Relaxed surfaces of VPO5 (Pnma)

Miller indices refer to the conventional cell with roughly a = 7.8 Å, b = 6.1 Å, c = 7.0 Å. A slab's termination, or an adsorbate's site, needn't be the most stable one. Unless it was free, the lattice is the bulk crystal's, which may come from another functional.

A (001) slab with H2O added as an adsorbate (2 H, 41 O, 8 P and 8 V atoms), relaxed in r2SCAN with the first 44 atoms held:
59
Lattice="6.1514 0 0 0 7.6546 0 0 0 28.6609" pbc="T T F"
O 3.327 2.978 6.074
O 5.9 2.978 6.074
O 1.538 1.158 6.713
V 1.538 2.714 6.678
P 4.614 2.993 6.935
O 1.538 5.014 7.11
O 4.614 1.738 7.839
O 4.614 4.267 7.764
O 1.538 3.014 8.427
P 1.538 4.639 8.552
O 4.614 6.767 8.812
O 0.32 4.982 9.41
O 2.756 4.982 9.41
V 4.614 5.292 9.351
O 0.297 0.92 9.588
O 2.778 0.92 9.588
V 4.614 1.34 9.667
O 4.614 2.815 10.204
P 1.538 0.905 10.484
O 4.614 5.564 11.165
O 1.538 7.281 11.316
O 4.614 0.429 11.366
O 1.538 2.158 11.393
P 4.614 6.771 12.143
O 1.538 4.849 12.401
V 1.538 6.32 12.952
O 3.387 6.683 13.05
O 5.84 6.683 13.05
O 3.387 2.856 13.111
O 5.84 2.856 13.111
V 1.538 2.493 13.209
O 1.538 1.022 13.76
P 4.614 2.943 14.018
O 1.538 3.454 14.845
O 4.614 4.256 14.795
O 1.538 5.985 14.768
O 4.614 1.737 14.996
P 1.538 4.732 15.677
O 4.614 6.642 15.957
V 4.614 5.167 16.494
O 0.297 4.747 16.572
O 2.778 4.747 16.572
O 0.32 1.154 16.75
O 2.756 1.154 16.75
V 4.613 1.477 16.8
O 4.613 2.952 17.347
P 1.538 0.861 17.642
O 1.542 6.906 17.896
O 4.616 5.565 18.322
O 4.611 0.448 18.363
O 1.536 1.382 19.038
P 4.617 6.835 19.193
O 1.541 5.057 19.736
V 1.539 6.612 19.664
O 3.385 6.857 20.103
O 5.855 6.867 20.094
H 0.873 0.69 21.374
O 1.546 0.011 21.52
H 2.401 0.464 21.502

A (001) slab with NH3 added as an adsorbate (3 H, 1 N, 40 O, 8 P and 8 V atoms), relaxed in r2SCAN with the first 44 atoms held:
60
Lattice="6.1514 0 0 0 7.6546 0 0 0 28.6609" pbc="T T F"
O 3.327 2.978 6.074
O 5.9 2.978 6.074
O 1.538 1.158 6.713
V 1.538 2.714 6.678
P 4.614 2.993 6.935
O 1.538 5.014 7.11
O 4.614 1.738 7.839
O 4.614 4.267 7.764
O 1.538 3.014 8.427
P 1.538 4.639 8.552
O 4.614 6.767 8.812
O 0.32 4.982 9.41
O 2.756 4.982 9.41
V 4.614 5.292 9.351
O 0.297 0.92 9.588
O 2.778 0.92 9.588
V 4.614 1.34 9.667
O 4.614 2.815 10.204
P 1.538 0.905 10.484
O 4.614 5.564 11.165
O 1.538 7.281 11.316
O 4.614 0.429 11.366
O 1.538 2.158 11.393
P 4.614 6.771 12.143
O 1.538 4.849 12.401
V 1.538 6.32 12.952
O 3.387 6.683 13.05
O 5.84 6.683 13.05
O 3.387 2.856 13.111
O 5.84 2.856 13.111
V 1.538 2.493 13.209
O 1.538 1.022 13.76
P 4.614 2.943 14.018
O 1.538 3.454 14.845
O 4.614 4.256 14.795
O 1.538 5.985 14.768
O 4.614 1.737 14.996
P 1.538 4.732 15.677
O 4.614 6.642 15.957
V 4.614 5.167 16.494
O 0.297 4.747 16.572
O 2.778 4.747 16.572
O 0.32 1.154 16.75
O 2.756 1.154 16.75
V 4.613 1.478 16.799
O 4.613 2.954 17.345
P 1.538 0.873 17.646
O 1.538 6.923 17.929
O 4.614 5.569 18.321
O 4.614 0.454 18.365
O 1.538 1.437 19.026
P 4.613 6.84 19.192
V 1.537 6.613 19.7
O 1.537 5.061 19.852
O 3.385 6.863 20.104
O 5.841 6.863 20.106
H 1.562 1.027 21.067
N 1.541 0.11 21.519
H 0.695 0.02 22.063
H 2.373 7.644 22.08

A (001) slab (40 O, 8 P and 8 V atoms), relaxed in HSE06+D4 with the first 44 atoms held:
56
Lattice="6.1514 0 0 0 7.6546 0 0 0 28.6609" pbc="T T F"
O 3.327 2.978 6.074
O 5.9 2.978 6.074
O 1.538 1.158 6.713
V 1.538 2.714 6.678
P 4.614 2.993 6.935
O 1.538 5.014 7.11
O 4.614 1.738 7.839
O 4.614 4.267 7.764
O 1.538 3.014 8.427
P 1.538 4.639 8.552
O 4.614 6.767 8.812
O 0.32 4.982 9.41
O 2.756 4.982 9.41
V 4.614 5.292 9.351
O 0.297 0.92 9.588
O 2.778 0.92 9.588
V 4.614 1.34 9.667
O 4.614 2.815 10.204
P 1.538 0.905 10.484
O 4.614 5.564 11.165
O 1.538 7.281 11.316
O 4.614 0.429 11.366
O 1.538 2.158 11.393
P 4.614 6.771 12.143
O 1.538 4.849 12.401
V 1.538 6.32 12.952
O 3.387 6.683 13.05
O 5.84 6.683 13.05
O 3.387 2.856 13.111
O 5.84 2.856 13.111
V 1.538 2.493 13.209
O 1.538 1.022 13.76
P 4.614 2.943 14.018
O 1.538 3.454 14.845
O 4.614 4.256 14.795
O 1.538 5.985 14.768
O 4.614 1.737 14.996
P 1.538 4.732 15.677
O 4.614 6.642 15.957
V 4.614 5.167 16.494
O 0.297 4.747 16.572
O 2.778 4.747 16.572
O 0.32 1.154 16.75
O 2.756 1.154 16.75
V 4.614 1.459 16.798
O 4.614 2.904 17.35
P 1.538 0.811 17.596
O 1.538 6.845 17.724
O 4.614 5.555 18.296
O 4.614 0.422 18.359
O 1.538 1.177 19.038
P 4.614 6.813 19.195
O 1.538 5.009 19.43
V 1.538 6.545 19.452
O 3.327 6.798 20.045
O 5.9 6.798 20.045

A (001) slab with H2O added as an adsorbate (2 H, 41 O, 8 P and 8 V atoms), relaxed in HSE06+D4 with the first 44 atoms held:
59
Lattice="6.1514 0 0 0 7.6546 0 0 0 28.6609" pbc="T T F"
O 3.327 2.978 6.074
O 5.9 2.978 6.074
O 1.538 1.158 6.713
V 1.538 2.714 6.678
P 4.614 2.993 6.935
O 1.538 5.014 7.11
O 4.614 1.738 7.839
O 4.614 4.267 7.764
O 1.538 3.014 8.427
P 1.538 4.639 8.552
O 4.614 6.767 8.812
O 0.32 4.982 9.41
O 2.756 4.982 9.41
V 4.614 5.292 9.351
O 0.297 0.92 9.588
O 2.778 0.92 9.588
V 4.614 1.34 9.667
O 4.614 2.815 10.204
P 1.538 0.905 10.484
O 4.614 5.564 11.165
O 1.538 7.281 11.316
O 4.614 0.429 11.366
O 1.538 2.158 11.393
P 4.614 6.771 12.143
O 1.538 4.849 12.401
V 1.538 6.32 12.952
O 3.387 6.683 13.05
O 5.84 6.683 13.05
O 3.387 2.856 13.111
O 5.84 2.856 13.111
V 1.538 2.493 13.209
O 1.538 1.022 13.76
P 4.614 2.943 14.018
O 1.538 3.454 14.845
O 4.614 4.256 14.795
O 1.538 5.985 14.768
O 4.614 1.737 14.996
P 1.538 4.732 15.677
O 4.614 6.642 15.957
V 4.614 5.167 16.494
O 0.297 4.747 16.572
O 2.778 4.747 16.572
O 0.32 1.154 16.75
O 2.756 1.154 16.75
V 4.613 1.471 16.789
O 4.613 2.917 17.346
P 1.538 0.86 17.629
O 1.541 6.91 17.881
O 4.612 0.433 18.331
O 4.616 5.557 18.297
O 1.536 1.372 19.025
P 4.618 6.828 19.165
V 1.538 6.606 19.627
O 1.541 5.071 19.698
O 3.383 6.845 20.063
O 5.857 6.854 20.055
H 0.884 0.674 21.337
H 2.406 0.426 21.471
O 1.547 7.642 21.479

A (001) slab with NH3 added as an adsorbate (3 H, 1 N, 40 O, 8 P and 8 V atoms), relaxed in HSE06+D4 with the first 44 atoms held:
60
Lattice="6.1514 0 0 0 7.6546 0 0 0 28.6609" pbc="T T F"
O 3.327 2.978 6.074
O 5.9 2.978 6.074
O 1.538 1.158 6.713
V 1.538 2.714 6.678
P 4.614 2.993 6.935
O 1.538 5.014 7.11
O 4.614 1.738 7.839
O 4.614 4.267 7.764
O 1.538 3.014 8.427
P 1.538 4.639 8.552
O 4.614 6.767 8.812
O 0.32 4.982 9.41
O 2.756 4.982 9.41
V 4.614 5.292 9.351
O 0.297 0.92 9.588
O 2.778 0.92 9.588
V 4.614 1.34 9.667
O 4.614 2.815 10.204
P 1.538 0.905 10.484
O 4.614 5.564 11.165
O 1.538 7.281 11.316
O 4.614 0.429 11.366
O 1.538 2.158 11.393
P 4.614 6.771 12.143
O 1.538 4.849 12.401
V 1.538 6.32 12.952
O 3.387 6.683 13.05
O 5.84 6.683 13.05
O 3.387 2.856 13.111
O 5.84 2.856 13.111
V 1.538 2.493 13.209
O 1.538 1.022 13.76
P 4.614 2.943 14.018
O 1.538 3.454 14.845
O 4.614 4.256 14.795
O 1.538 5.985 14.768
O 4.614 1.737 14.996
P 1.538 4.732 15.677
O 4.614 6.642 15.957
V 4.614 5.167 16.494
O 0.297 4.747 16.572
O 2.778 4.747 16.572
O 0.32 1.154 16.75
O 2.756 1.154 16.75
V 4.614 1.472 16.789
O 4.614 2.92 17.343
P 1.538 0.87 17.634
O 1.538 6.928 17.915
O 4.614 0.437 18.333
O 4.614 5.56 18.297
O 1.538 1.425 19.014
P 4.614 6.832 19.166
V 1.538 6.612 19.667
O 1.538 5.079 19.815
O 3.385 6.85 20.069
O 5.843 6.85 20.069
H 1.538 1.016 21.009
N 1.538 0.102 21.466
H 0.699 -0.001 22.019
H 2.376 7.653 22.019
